Relaxed crystal structures

BaCoIO6 (P312), relaxed in r2SCAN:
{"group": "P312", "cell": {"a": 5.041, "c": 5.864}, "sites": [["Ba", "1a", 0, 0, 0], ["Co", "1d", "1/3", "2/3", 0.5], ["I", "1f", "2/3", "1/3", 0.5], ["O", "6l", 0.38, 0.0019, 0.6817]]}

BaI2 (P-62m), relaxed in r2SCAN:
{"group": "P-62m", "cell": {"a": 9.223, "c": 5.22}, "sites": [["Ba", "1b", 0, 0, 0.5], ["Ba", "2c", "1/3", "2/3", 0], ["I", "3f", 0.2569, 0, 0], ["I", "3g", 0.5928, 0, 0.5]]}

Ba(IO3)2 (R3), relaxed in r2SCAN:
{"group": "R3", "cell": {"a": 6.394, "c": 15.104}, "sites": [["Ba", "3a", 0, 0, 0.01], ["I", "3a", 0, 0, 0.2609], ["I", "3a", 0, 0, 0.7532], ["O", "9b", 0.0476, 0.2701, 0.3176], ["O", "9b", 0.1832, 0.2872, 0.8091]]}

I2O5 (C2), relaxed in r2SCAN:
{"group": "I2", "cell": {"a": 9.067, "b": 4.057, "c": 6.226, "beta": 111.33}, "sites": [["I", "4c", -0.1765, 0, 0.0629], ["O", "2a", 0, 0.2101, 0], ["O", "4c", -0.3637, -0.2166, 0.1957], ["O", "4c", -0.3275, 0.2307, -0.1476]]}

Ba2O(O2) (P4mm), relaxed in r2SCAN:
{"group": "P4mm", "cell": {"a": 3.807, "c": 6.676}, "sites": [["Ba", "1a", 0, 0, 0.037], ["Ba", "1b", 0.5, 0.5, 0.4956], ["O", "1a", 0, 0, 0.424], ["O", "1b", 0.5, 0.5, 0.1067], ["O", "1b", 0.5, 0.5, 0.8866]]}

Ba3O2(O2) (Imm2), relaxed in r2SCAN:
{"group": "Imm2", "cell": {"a": 3.805, "b": 11.407, "c": 6.487}, "sites": [["Ba", "2a", 0, 0, 0], ["Ba", "4d", 0, 0.3282, 0.0316], ["O", "4d", 0, 0.3261, 0.4483], ["O", "2a", 0, 0, 0.3907], ["O", "2a", 0, 0, 0.6151]]}

Ba4O3(O2) (I4mm), relaxed in r2SCAN:
{"group": "I4mm", "cell": {"a": 5.426, "c": 12.275}, "sites": [["Ba", "2a", 0, 0, 0.28], ["Ba", "2a", 0, 0, 0.7464], ["Ba", "4b", 0, 0.5, 0.0241], ["O", "2a", 0, 0, 0.0709], ["O", "2a", 0, 0, 0.952], ["O", "2a", 0, 0, 0.509], ["O", "4b", 0, 0.5, 0.2384]]}

Ba4O3(O2) (P4mm), relaxed in PBEsol:
{"group": "P4mm", "cell": {"a": 5.293, "c": 6.431}, "sites": [["Ba", "1a", 0, 0, 0], ["Ba", "1b", 0.5, 0.5, 0.0371], ["Ba", "2c", 0.5, 0, 0.5362], ["O", "1a", 0, 0, 0.3888], ["O", "1a", 0, 0, 0.6139], ["O", "1b", 0.5, 0.5, 0.4448], ["O", "2c", 0.5, 0, 0.9354]]}

Ba5O4(O2) (Cm), relaxed in r2SCAN:
{"group": "Im", "cell": {"a": 8.718, "b": 5.445, "c": 9.385, "beta": 93.33}, "sites": [["Ba", "2a", 0.8896, 0, 0.3311], ["Ba", "2a", 0.706, 0, 0.9087], ["Ba", "2a", 0.5063, 0, 0.5252], ["Ba", "2a", 0.3086, 0, 0.1273], ["Ba", "2a", 0.1203, 0, 0.688], ["O", "2a", 0.9839, 0, 0.0834], ["O", "2a", 0.039, 0, 0.94], ["O", "2a", 0.805, 0, 0.6031], ["O", "2a", 0.6073, 0, 0.1823], ["O", "2a", 0.4179, 0, 0.7995], ["O", "2a", 0.2163, 0, 0.4095]]}

Ba5O4(O2) (Cm), relaxed in PBEsol:
{"group": "Im", "cell": {"a": 8.63, "b": 5.386, "c": 9.307, "beta": 93.41}, "sites": [["Ba", "2a", 0.8896, 0, 0.3311], ["Ba", "2a", 0.705, 0, 0.911], ["Ba", "2a", 0.506, 0, 0.5277], ["Ba", "2a", 0.308, 0, 0.13], ["Ba", "2a", 0.1194, 0, 0.6899], ["O", "2a", 0.9836, 0, 0.0845], ["O", "2a", 0.0391, 0, 0.9409], ["O", "2a", 0.8059, 0, 0.6014], ["O", "2a", 0.6069, 0, 0.1793], ["O", "2a", 0.419, 0, 0.7973], ["O", "2a", 0.216, 0, 0.4102]]}

Ba4O3(O2) (Pm), relaxed in r2SCAN:
{"group": "Pm", "cell": {"a": 4.106, "b": 5.445, "c": 8.141, "beta": 96.93}, "sites": [["Ba", "1a", 0.4534, 0, 0.2733], ["Ba", "1a", 0.5414, 0, 0.7433], ["Ba", "1b", 0.9396, 0.5, 0.0236], ["Ba", "1b", 1.0029, 0.5, 0.5136], ["O", "1a", 0.8692, 0, 0.0651], ["O", "1a", 0.1214, 0, 0.9529], ["O", "1a", 0.0036, 0, 0.5059], ["O", "1b", 0.493, 0.5, 0.2426], ["O", "1b", 0.5766, 0.5, 0.7249]]}

Ba5O4(O2) (I4mm), relaxed in r2SCAN:
{"group": "I4mm", "cell": {"a": 3.85, "c": 30.428}, "sites": [["Ba", "2a", 0, 0, 0.1125], ["Ba", "2a", 0, 0, 0.3005], ["Ba", "2a", 0, 0, 0.5125], ["Ba", "2a", 0, 0, 0.7074], ["Ba", "2a", 0, 0, 0.895], ["O", "2a", 0, 0, 0.028], ["O", "2a", 0, 0, 0.9797], ["O", "2a", 0, 0, 0.2001], ["O", "2a", 0, 0, 0.3849], ["O", "2a", 0, 0, 0.6002], ["O", "2a", 0, 0, 0.7938]]}

Ba5O4(O2) (Cm), relaxed in r2SCAN:
{"group": "Im", "cell": {"a": 4.064, "b": 5.466, "c": 20.122, "beta": 95.03}, "sites": [["Ba", "2a", 0.45, 0, 0.11], ["Ba", "2a", 0.5407, 0, 0.3038], ["Ba", "2a", 0.4574, 0, 0.5075], ["Ba", "2a", 0.4889, 0, 0.7032], ["Ba", "2a", 0.5663, 0, 0.8946], ["O", "2a", 0.8746, 0, 0.0245], ["O", "2a", 0.1348, 0, 0.9789], ["O", "2a", 0.996, 0, 0.202], ["O", "2a", 0.0898, 0, 0.3926], ["O", "2a", -0.0081, 0, 0.6004], ["O", "2a", 0.0419, 0, 0.7965]]}
